Relaxed structures from a DFT study of Si(nPr)(OMe)3 adsorbed on Si(100)-(2×1), with one H on each dimer atom

They can include metastable forms and reference structures, such as a clean host or a free molecule. Learned potentials proposed many of the starting structures, and made any amorphous part.

A slab (C6H64O3Si113), relaxed in r2SCAN+rVV10 with the first 64 atoms held:
186
Lattice="15.3747 0 0 0 15.3747 0 0 0 34" pbc="T T F"
H 1.139 0 5.006
H 2.704 0 5.006
H 4.983 0 5.006
H 6.548 0 5.006
H 8.827 0 5.006
H 10.392 0 5.006
H 12.671 0 5.006
H 14.235 0 5.006
H 1.137 3.844 5
H 2.707 3.844 5
H 4.98 3.844 5
H 6.551 3.844 5
H 8.824 3.844 5
H 10.395 3.844 5
H 12.668 3.844 5
H 14.238 3.844 5
H 1.139 7.687 5.006
H 2.704 7.687 5.006
H 4.983 7.687 5.006
H 6.548 7.687 5.006
H 8.827 7.687 5.006
H 10.392 7.687 5.006
H 12.671 7.687 5.006
H 14.235 7.687 5.006
H 1.137 11.531 5
H 2.707 11.531 5
H 4.98 11.531 5
H 6.551 11.531 5
H 8.824 11.531 5
H 10.395 11.531 5
H 12.668 11.531 5
H 14.238 11.531 5
Si 0 0 5.928
Si 3.844 0 5.928
Si 7.687 0 5.928
Si 11.531 0 5.928
Si 0 3.844 5.928
Si 3.844 3.844 5.928
Si 7.687 3.844 5.928
Si 11.531 3.844 5.928
Si 0 7.687 5.928
Si 3.844 7.687 5.928
Si 7.687 7.687 5.928
Si 11.531 7.687 5.928
Si 0 11.531 5.928
Si 3.844 11.531 5.928
Si 7.687 11.531 5.928
Si 11.531 11.531 5.928
Si 0 1.922 7.287
Si 3.844 1.922 7.287
Si 7.687 1.922 7.287
Si 11.531 1.922 7.287
Si 0 5.766 7.287
Si 3.844 5.766 7.287
Si 7.687 5.766 7.287
Si 11.531 5.766 7.287
Si 0 9.609 7.287
Si 3.844 9.609 7.287
Si 7.687 9.609 7.287
Si 11.531 9.609 7.287
Si 0 13.453 7.287
Si 3.844 13.453 7.287
Si 7.687 13.453 7.287
Si 11.531 13.453 7.287
Si 1.922 1.956 8.645
Si 5.766 1.956 8.646
Si 9.609 1.956 8.645
Si 13.453 1.956 8.645
Si 1.922 5.732 8.645
Si 5.766 5.732 8.646
Si 9.609 5.732 8.645
Si 13.453 5.732 8.645
Si 1.922 9.641 8.644
Si 5.765 9.641 8.644
Si 9.609 9.641 8.644
Si 13.454 9.642 8.643
Si 1.921 13.42 8.643
Si 5.765 13.421 8.644
Si 9.61 13.421 8.643
Si 13.453 13.421 8.643
Si 1.92 0 9.916
Si 5.765 0.001 9.919
Si 9.609 0.001 9.918
Si 13.452 0.001 9.918
Si 1.923 7.686 9.92
Si 5.765 7.686 9.92
Si 9.609 7.687 9.919
Si 13.454 7.688 9.917
Si 1.923 3.845 10.088
Si 5.767 3.844 10.09
Si 9.608 3.845 10.089
Si 13.451 3.844 10.088
Si 1.921 11.531 10.083
Si 5.763 11.531 10.082
Si 9.61 11.531 10.082
Si 13.455 11.532 10.082
Si -0.001 0 11.234
Si 3.841 -0.001 11.232
Si 7.688 0.001 11.234
Si 11.531 0.001 11.235
Si 0 7.687 11.235
Si 3.844 7.685 11.237
Si 7.687 7.685 11.236
Si 11.533 7.688 11.232
Si 0 3.844 11.489
Si 3.845 3.845 11.492
Si 7.688 3.845 11.496
Si 11.529 3.844 11.491
Si 0 11.531 11.486
Si 3.841 11.53 11.483
Si 7.686 11.532 11.478
Si 11.534 11.533 11.481
Si 3.844 1.811 12.726
Si 7.687 1.811 12.732
Si 11.528 1.812 12.732
Si 15.372 1.812 12.728
Si -0.001 5.875 12.729
Si 3.849 5.875 12.737
Si 7.686 5.878 12.738
Si 11.532 5.877 12.729
Si 0 9.501 12.727
Si 3.843 9.502 12.725
Si 7.685 9.506 12.719
Si 11.535 9.505 12.721
Si -0.001 13.562 12.727
Si 3.843 13.559 12.723
Si 7.686 13.557 12.72
Si 11.532 13.56 12.724
Si 1.921 1.202 13.944
Si 5.764 1.193 13.941
Si 9.607 1.188 13.947
Si 13.451 1.203 13.95
Si 1.922 6.486 13.947
Si 9.612 6.505 13.939
Si 1.923 8.894 13.946
Si 5.767 8.9 13.943
Si 9.61 8.908 13.934
Si 13.452 8.893 13.947
Si 1.922 14.168 13.945
Si 5.766 14.164 13.94
Si 9.608 14.158 13.941
Si 13.451 14.169 13.947
Si 5.768 6.493 13.961
Si 13.452 6.484 13.95
H 1.915 1.733 15.341
H 5.763 1.713 15.332
H 9.614 1.692 15.348
H 13.453 1.737 15.345
H 13.453 5.949 15.345
H 1.915 5.956 15.344
H 9.626 6.005 15.341
H 1.922 9.429 15.341
H 5.768 9.443 15.334
H 9.61 9.441 15.33
H 13.451 9.431 15.34
H 1.923 13.635 15.34
H 5.765 13.628 15.335
H 9.608 13.623 15.335
H 13.451 13.633 15.34
H 5.772 5.976 15.359
H 11.12 3.706 15.987
H 8.56 3.751 15.985
H 4.015 2.8 16.477
H 3.881 4.56 16.655
O 5.784 3.827 16.803
C 4.394 3.67 17.025
C 8.55 3.892 17.074
C 11.094 3.901 17.064
H 8.514 4.979 17.221
H 11.136 4.985 17.199
H 5.273 0.54 17.454
H 11.996 3.471 17.503
O 7.081 1.548 17.614
H 9.832 2.231 17.572
Si 6.977 3.17 17.714
C 9.831 3.318 17.688
C 6.129 0.632 18.132
H 4.161 3.545 18.088
H 6.606 15.031 18.218
H 9.835 3.503 18.767
H 5.773 0.943 19.118
H 5.839 5.396 19.06
O 6.664 3.49 19.293
C 6.442 4.81 19.763
H 7.392 5.329 19.923
H 5.912 4.753 20.715

A slab (C6H64O3Si113), relaxed in r2SCAN+rVV10 with the first 64 atoms held:
186
Lattice="15.3747 0 0 0 15.3747 0 0 0 34" pbc="T T F"
H 1.139 0 5.006
H 2.704 0 5.006
H 4.983 0 5.006
H 6.548 0 5.006
H 8.827 0 5.006
H 10.392 0 5.006
H 12.671 0 5.006
H 14.235 0 5.006
H 1.137 3.844 5
H 2.707 3.844 5
H 4.98 3.844 5
H 6.551 3.844 5
H 8.824 3.844 5
H 10.395 3.844 5
H 12.668 3.844 5
H 14.238 3.844 5
H 1.139 7.687 5.006
H 2.704 7.687 5.006
H 4.983 7.687 5.006
H 6.548 7.687 5.006
H 8.827 7.687 5.006
H 10.392 7.687 5.006
H 12.671 7.687 5.006
H 14.235 7.687 5.006
H 1.137 11.531 5
H 2.707 11.531 5
H 4.98 11.531 5
H 6.551 11.531 5
H 8.824 11.531 5
H 10.395 11.531 5
H 12.668 11.531 5
H 14.238 11.531 5
Si 0 0 5.928
Si 3.844 0 5.928
Si 7.687 0 5.928
Si 11.531 0 5.928
Si 0 3.844 5.928
Si 3.844 3.844 5.928
Si 7.687 3.844 5.928
Si 11.531 3.844 5.928
Si 0 7.687 5.928
Si 3.844 7.687 5.928
Si 7.687 7.687 5.928
Si 11.531 7.687 5.928
Si 0 11.531 5.928
Si 3.844 11.531 5.928
Si 7.687 11.531 5.928
Si 11.531 11.531 5.928
Si 0 1.922 7.287
Si 3.844 1.922 7.287
Si 7.687 1.922 7.287
Si 11.531 1.922 7.287
Si 0 5.766 7.287
Si 3.844 5.766 7.287
Si 7.687 5.766 7.287
Si 11.531 5.766 7.287
Si 0 9.609 7.287
Si 3.844 9.609 7.287
Si 7.687 9.609 7.287
Si 11.531 9.609 7.287
Si 0 13.453 7.287
Si 3.844 13.453 7.287
Si 7.687 13.453 7.287
Si 11.531 13.453 7.287
Si 1.922 1.956 8.644
Si 5.765 1.955 8.645
Si 9.609 1.956 8.644
Si 13.453 1.956 8.645
Si 1.922 5.732 8.644
Si 5.765 5.733 8.644
Si 9.609 5.732 8.644
Si 13.453 5.733 8.645
Si 1.922 9.641 8.643
Si 5.766 9.642 8.645
Si 9.608 9.642 8.643
Si 13.453 9.642 8.645
Si 1.923 13.42 8.642
Si 5.765 13.419 8.644
Si 9.609 13.421 8.643
Si 13.453 13.421 8.644
Si 1.925 0 9.915
Si 5.764 -0.001 9.916
Si 9.61 0.001 9.918
Si 13.452 0.001 9.918
Si 1.922 7.687 9.918
Si 5.766 7.687 9.919
Si 9.608 7.688 9.917
Si 13.453 7.687 9.92
Si 1.921 3.845 10.088
Si 5.765 3.845 10.085
Si 9.611 3.844 10.087
Si 13.453 3.845 10.087
Si 1.925 11.531 10.082
Si 5.767 11.531 10.087
Si 9.607 11.532 10.083
Si 13.451 11.532 10.085
Si 0.003 -0.001 11.228
Si 3.844 0.001 11.235
Si 11.53 0.004 11.236
Si 0.001 7.685 11.236
Si 3.844 7.688 11.234
Si 7.688 7.686 11.236
Si 11.529 7.688 11.233
Si 7.686 15.372 11.23
Si -0.001 3.845 11.491
Si 3.843 3.844 11.488
Si 7.686 3.845 11.485
Si 11.533 3.844 11.491
Si 0.003 11.531 11.479
Si 3.845 11.531 11.487
Si 7.688 11.532 11.49
Si 11.526 11.534 11.484
Si 0 1.809 12.723
Si 3.844 1.813 12.73
Si 7.689 1.812 12.716
Si 11.53 1.814 12.734
Si -0.002 5.876 12.736
Si 3.843 5.875 12.728
Si 7.69 5.873 12.73
Si 11.528 5.877 12.729
Si 0.003 9.504 12.722
Si 3.844 9.5 12.727
Si 7.688 9.499 12.729
Si 11.525 9.504 12.722
Si 0.004 13.559 12.718
Si 3.845 13.563 12.728
Si 7.691 13.564 12.73
Si 11.525 13.562 12.726
Si 1.92 1.202 13.946
Si 5.771 1.207 13.943
Si 9.604 1.214 13.947
Si 13.456 1.187 13.938
Si 5.766 6.482 13.947
Si 13.447 6.505 13.941
Si 1.922 8.894 13.946
Si 5.766 8.891 13.947
Si 9.609 8.889 13.949
Si 13.451 8.908 13.935
Si 1.921 14.169 13.944
Si 5.768 14.173 13.947
Si 13.455 14.157 13.935
Si 1.923 6.486 13.95
Si 9.61 6.479 13.957
Si 9.61 14.182 13.954
H 1.916 1.733 15.342
H 5.775 1.742 15.338
H 13.484 1.697 15.334
H 9.579 1.774 15.321
H 5.764 5.947 15.342
H 9.613 5.939 15.349
H 1.932 5.955 15.346
H 13.435 6.005 15.343
H 1.92 9.431 15.34
H 5.765 9.425 15.342
H 9.611 9.43 15.341
H 13.452 9.44 15.331
H 1.917 13.633 15.338
H 5.766 13.64 15.342
H 9.609 13.642 15.346
H 13.464 13.613 15.325
H 15.131 3.928 15.74
H 12.607 3.756 16.084
C 15.218 4.066 16.823
H 15.135 5.138 17.021
H 0.844 3.743 17.119
O 11.417 1.127 17.225
H 7.94 3.279 17.185
C 12.716 3.734 17.175
H 13.156 0.003 17.327
H 14.258 2.22 17.339
O 9.966 3.329 17.434
H 11.631 14.479 17.413
H 8.669 1.7 17.546
H 12.546 4.767 17.503
C 14.133 3.287 17.553
C 12.14 0.016 17.732
Si 11.385 2.636 17.845
C 8.705 2.77 17.772
H 14.27 3.388 18.636
H 12.189 0.037 18.823
H 8.49 2.912 18.835
O 11.517 2.433 19.468
H 10.614 4.162 20.203
H 12.391 4.163 20.23
C 11.501 3.538 20.357
H 11.488 3.156 21.377

A slab (C6H64O3Si113), relaxed in r2SCAN+rVV10 with the first 64 atoms held:
186
Lattice="15.3747 0 0 0 15.3747 0 0 0 34" pbc="T T F"
H 1.139 0 5.006
H 2.704 0 5.006
H 4.983 0 5.006
H 6.548 0 5.006
H 8.827 0 5.006
H 10.392 0 5.006
H 12.671 0 5.006
H 14.235 0 5.006
H 1.137 3.844 5
H 2.707 3.844 5
H 4.98 3.844 5
H 6.551 3.844 5
H 8.824 3.844 5
H 10.395 3.844 5
H 12.668 3.844 5
H 14.238 3.844 5
H 1.139 7.687 5.006
H 2.704 7.687 5.006
H 4.983 7.687 5.006
H 6.548 7.687 5.006
H 8.827 7.687 5.006
H 10.392 7.687 5.006
H 12.671 7.687 5.006
H 14.235 7.687 5.006
H 1.137 11.531 5
H 2.707 11.531 5
H 4.98 11.531 5
H 6.551 11.531 5
H 8.824 11.531 5
H 10.395 11.531 5
H 12.668 11.531 5
H 14.238 11.531 5
Si 0 0 5.928
Si 3.844 0 5.928
Si 7.687 0 5.928
Si 11.531 0 5.928
Si 0 3.844 5.928
Si 3.844 3.844 5.928
Si 7.687 3.844 5.928
Si 11.531 3.844 5.928
Si 0 7.687 5.928
Si 3.844 7.687 5.928
Si 7.687 7.687 5.928
Si 11.531 7.687 5.928
Si 0 11.531 5.928
Si 3.844 11.531 5.928
Si 7.687 11.531 5.928
Si 11.531 11.531 5.928
Si 0 1.922 7.287
Si 3.844 1.922 7.287
Si 7.687 1.922 7.287
Si 11.531 1.922 7.287
Si 0 5.766 7.287
Si 3.844 5.766 7.287
Si 7.687 5.766 7.287
Si 11.531 5.766 7.287
Si 0 9.609 7.287
Si 3.844 9.609 7.287
Si 7.687 9.609 7.287
Si 11.531 9.609 7.287
Si 0 13.453 7.287
Si 3.844 13.453 7.287
Si 7.687 13.453 7.287
Si 11.531 13.453 7.287
Si 1.922 1.955 8.643
Si 5.765 1.956 8.643
Si 9.61 1.954 8.645
Si 13.452 1.954 8.645
Si 1.923 5.734 8.643
Si 5.766 5.733 8.644
Si 9.609 5.732 8.645
Si 13.452 5.732 8.645
Si 1.922 9.643 8.644
Si 5.765 9.642 8.644
Si 9.61 9.642 8.646
Si 13.452 9.643 8.645
Si 1.923 13.418 8.642
Si 5.765 13.419 8.643
Si 9.609 13.42 8.644
Si 13.452 13.421 8.645
Si 5.763 0 9.914
Si 9.61 -0.001 9.919
Si 13.449 0 9.921
Si 1.923 7.688 9.917
Si 5.766 7.687 9.919
Si 9.611 7.686 9.92
Si 13.453 7.687 9.919
Si 1.923 15.373 9.913
Si 1.923 3.846 10.082
Si 5.766 3.844 10.086
Si 9.61 3.844 10.087
Si 13.451 3.843 10.087
Si 1.921 11.532 10.087
Si 5.763 11.53 10.085
Si 9.611 11.532 10.087
Si 13.453 11.532 10.088
Si 3.843 -0.001 11.232
Si 7.684 0.002 11.227
Si 11.528 0 11.242
Si 0.001 7.689 11.233
Si 3.844 7.688 11.234
Si 7.689 7.686 11.235
Si 11.532 7.685 11.238
Si 0.003 15.373 11.226
Si 0.002 3.845 11.48
Si 3.844 3.844 11.485
Si 7.688 3.841 11.488
Si 11.529 3.84 11.492
Si 0 11.535 11.49
Si 3.842 11.533 11.489
Si 7.686 11.529 11.484
Si 11.532 11.534 11.493
Si -0.001 1.813 12.71
Si 3.843 1.813 12.723
Si 7.689 1.809 12.725
Si 11.527 1.811 12.738
Si 0.003 5.874 12.723
Si 3.844 5.874 12.727
Si 7.688 5.872 12.728
Si 11.534 5.871 12.734
Si 0.001 9.502 12.727
Si 3.844 9.5 12.728
Si 7.688 9.5 12.728
Si 11.532 9.5 12.729
Si 3.839 13.564 12.73
Si 7.681 13.563 12.714
Si 11.533 13.563 12.741
Si 15.371 13.568 12.729
Si 1.917 1.213 13.939
Si 5.765 1.205 13.943
Si 13.461 1.22 13.943
Si 1.922 6.482 13.946
Si 5.766 6.483 13.947
Si 9.609 6.482 13.949
Si 13.459 6.484 13.947
Si 1.922 8.891 13.947
Si 5.766 8.891 13.947
Si 9.61 8.891 13.948
Si 13.455 8.892 13.947
Si 1.917 14.179 13.949
Si 5.765 14.171 13.943
Si 9.596 14.165 13.94
Si 9.603 1.197 13.958
Si 13.457 14.187 13.958
H 5.765 1.739 15.337
H 1.924 1.763 15.327
H 13.503 1.807 15.306
H 1.92 5.946 15.34
H 5.766 5.948 15.341
H 9.604 5.947 15.344
H 13.475 5.953 15.342
H 1.922 9.426 15.341
H 5.766 9.425 15.341
H 9.609 9.425 15.343
H 13.455 9.426 15.341
H 1.915 13.644 15.344
H 5.771 13.635 15.337
H 9.556 13.608 15.323
H 13.477 13.642 15.348
H 9.57 1.722 15.353
H 11.607 3.49 15.603
C 11.603 3.699 16.679
H 11.753 4.77 16.826
H 11.45 13.862 16.802
H 14.822 0.108 16.909
O 11.829 0.483 17.07
H 15.335 1.773 17.061
H 10.625 3.418 17.083
O 12.663 3.001 17.314
H 1.892 0.222 17.393
C 15.196 0.847 17.627
C 11.307 14.629 17.564
H 10.24 14.729 17.778
Si 12.472 1.584 18.096
C 1.159 0.38 18.187
H 11.815 14.308 18.481
C 14.142 1.076 18.719
H 1.046 14.814 18.731
H 1.57 1.117 18.881
H 14.019 0.159 19.31
O 11.375 1.723 19.306
H 14.504 1.833 19.425
H 11.779 3.643 20.011
C 11.534 2.641 20.376
H 10.594 2.69 20.925
H 12.323 2.316 21.062

A slab (C6H64O3Si113), relaxed in r2SCAN+rVV10 with the first 64 atoms held:
186
Lattice="15.3747 0 0 0 15.3747 0 0 0 34" pbc="T T F"
H 1.139 0 5.006
H 2.704 0 5.006
H 4.983 0 5.006
H 6.548 0 5.006
H 8.827 0 5.006
H 10.392 0 5.006
H 12.671 0 5.006
H 14.235 0 5.006
H 1.137 3.844 5
H 2.707 3.844 5
H 4.98 3.844 5
H 6.551 3.844 5
H 8.824 3.844 5
H 10.395 3.844 5
H 12.668 3.844 5
H 14.238 3.844 5
H 1.139 7.687 5.006
H 2.704 7.687 5.006
H 4.983 7.687 5.006
H 6.548 7.687 5.006
H 8.827 7.687 5.006
H 10.392 7.687 5.006
H 12.671 7.687 5.006
H 14.235 7.687 5.006
H 1.137 11.531 5
H 2.707 11.531 5
H 4.98 11.531 5
H 6.551 11.531 5
H 8.824 11.531 5
H 10.395 11.531 5
H 12.668 11.531 5
H 14.238 11.531 5
Si 0 0 5.928
Si 3.844 0 5.928
Si 7.687 0 5.928
Si 11.531 0 5.928
Si 0 3.844 5.928
Si 3.844 3.844 5.928
Si 7.687 3.844 5.928
Si 11.531 3.844 5.928
Si 0 7.687 5.928
Si 3.844 7.687 5.928
Si 7.687 7.687 5.928
Si 11.531 7.687 5.928
Si 0 11.531 5.928
Si 3.844 11.531 5.928
Si 7.687 11.531 5.928
Si 11.531 11.531 5.928
Si 0 1.922 7.287
Si 3.844 1.922 7.287
Si 7.687 1.922 7.287
Si 11.531 1.922 7.287
Si 0 5.766 7.287
Si 3.844 5.766 7.287
Si 7.687 5.766 7.287
Si 11.531 5.766 7.287
Si 0 9.609 7.287
Si 3.844 9.609 7.287
Si 7.687 9.609 7.287
Si 11.531 9.609 7.287
Si 0 13.453 7.287
Si 3.844 13.453 7.287
Si 7.687 13.453 7.287
Si 11.531 13.453 7.287
Si 1.922 1.956 8.644
Si 5.766 1.955 8.644
Si 9.609 1.956 8.644
Si 13.453 1.955 8.645
Si 1.922 5.732 8.645
Si 5.766 5.733 8.645
Si 9.609 5.732 8.644
Si 13.453 5.732 8.645
Si 1.922 9.641 8.643
Si 5.766 9.644 8.644
Si 9.608 9.642 8.643
Si 13.453 9.642 8.644
Si 1.923 13.42 8.643
Si 5.765 13.42 8.645
Si 9.609 13.421 8.643
Si 13.453 13.421 8.645
Si 1.923 0 9.917
Si 5.764 0.001 9.919
Si 9.609 0.001 9.918
Si 13.453 0.001 9.92
Si 1.921 7.687 9.918
Si 5.767 7.689 9.916
Si 9.607 7.688 9.916
Si 13.454 7.687 9.919
Si 1.92 3.843 10.088
Si 5.766 3.843 10.085
Si 9.61 3.844 10.088
Si 13.453 3.843 10.088
Si 1.924 11.53 10.083
Si 5.764 11.531 10.087
Si 9.606 11.531 10.082
Si 13.454 11.531 10.085
Si 0.002 0.001 11.234
Si 3.843 0.002 11.236
Si 7.687 0 11.234
Si 11.529 0.002 11.235
Si 0.001 7.685 11.237
Si 3.846 7.69 11.23
Si 7.687 7.687 11.235
Si 11.529 7.688 11.23
Si 3.844 3.843 11.485
Si 7.688 3.844 11.488
Si 11.532 3.843 11.491
Si 15.373 3.843 11.492
Si 0.005 11.529 11.484
Si 3.843 11.531 11.49
Si 7.686 11.531 11.487
Si 11.528 11.531 11.48
Si 0.002 1.811 12.731
Si 3.84 1.814 12.731
Si 7.687 1.812 12.728
Si 11.531 1.812 12.735
Si 0.002 5.874 12.734
Si 3.843 5.876 12.717
Si 7.687 5.875 12.73
Si 11.532 5.878 12.726
Si 0.006 9.501 12.726
Si 3.841 9.499 12.729
Si 7.686 9.5 12.728
Si 11.528 9.503 12.72
Si 0.005 13.558 12.723
Si 3.842 13.563 12.729
Si 7.686 13.562 12.727
Si 11.527 13.558 12.722
Si 5.764 1.206 13.947
Si 13.455 1.184 13.941
Si 1.928 6.474 13.947
Si 5.761 6.481 13.944
Si 9.611 6.486 13.947
Si 13.452 6.501 13.939
Si 5.764 8.89 13.947
Si 9.61 8.894 13.945
Si 13.452 8.905 13.937
Si 1.921 14.174 13.95
Si 5.765 14.172 13.947
Si 9.609 14.169 13.946
Si 13.453 14.155 13.935
Si 1.921 1.209 13.958
Si 9.607 1.202 13.95
Si 1.922 8.882 13.953
H 5.766 1.74 15.342
H 9.598 1.733 15.346
H 13.46 1.683 15.344
H 1.951 5.919 15.324
H 5.757 5.946 15.338
H 9.613 5.955 15.344
H 13.431 5.993 15.338
H 1.923 9.422 15.345
H 5.765 9.423 15.342
H 9.613 9.429 15.339
H 13.446 9.444 15.33
H 1.92 13.632 15.341
H 5.766 13.637 15.341
H 9.61 13.632 15.34
H 13.452 13.623 15.331
H 1.919 1.749 15.351
H 11.732 3.8 15.767
H 14.259 3.917 16.083
C 11.649 3.667 16.85
H 11.704 2.595 17.051
H 3.565 4.212 17.061
C 14.161 3.928 17.176
H 10.66 4.018 17.154
O 0.184 6.486 17.268
O 1.548 4.226 17.38
H 12.666 5.487 17.355
H 13.86 7.669 17.392
H 14.296 2.885 17.487
H 2.913 5.798 17.519
H 0.042 8.508 17.517
C 12.762 4.417 17.57
C 2.842 4.721 17.698
Si 0.169 4.961 17.845
C 14.872 7.607 17.804
H 12.633 4.322 18.653
H 3.087 4.521 18.745
H 14.814 7.554 18.893
O 0.079 5.123 19.476
H 0.892 3.332 20.164
H 14.492 3.423 20.199
C 0.04 3.997 20.337
H 0.077 4.353 21.366

The free adsorbate (C6H16O3Si), relaxed in r2SCAN+rVV10:
26
C6H16O3Si
Si -0.524 -0.091 -0.261
C 3.619 0.585 -0.649
C 2.304 0.02 -0.128
C 1.086 0.571 -0.877
H 4.475 0.181 -0.104
H 3.752 0.347 -1.706
H 3.643 1.673 -0.551
H 2.314 -1.071 -0.209
H 2.208 0.24 0.94
H 1.064 1.665 -0.811
H 1.166 0.344 -1.946
C -0.802 1.407 1.941
O -0.736 0.118 1.355
H 0.177 1.896 1.93
H -1.123 1.297 2.977
H -1.517 2.049 1.416
C -3.068 0.35 -0.956
O -1.699 0.703 -1.078
H -3.269 -0.605 -1.449
H -3.372 0.275 0.094
H -3.665 1.124 -1.438
C -1.236 -2.649 0.341
O -0.584 -1.702 -0.488
H -0.862 -3.639 0.08
H -1.035 -2.456 1.397
H -2.318 -2.632 0.181
